Relaxed surfaces of Ti3Ag4Li2Cd (P4/mmm)

Miller indices refer to the conventional cell with roughly a = 2.9 Å, c = 19.9 Å. A slab's termination, or an adsorbate's site, needn't be the most stable one. Unless it was free, the lattice is the bulk crystal's, which may come from another functional.

A (001) slab (4 Ag, 1 Cd, 2 Li and 3 Ti atoms), relaxed in r2SCAN with the first 4 atoms held:
10
Lattice="2.9974 0 0 0 2.9974 0 0 0 31.3176" pbc="T T F"
Ag 0 0 12.846
Ti 1.499 1.499 14.804
Ti 0 0 16.685
Ti 1.499 1.499 18.566
Cd 1.499 1.499 7.408
Ag 0 0 9.461
Li 1.499 1.499 11.151
Ag 0 0 20.477
Li 1.499 1.499 22.217
Ag 0 0 23.863
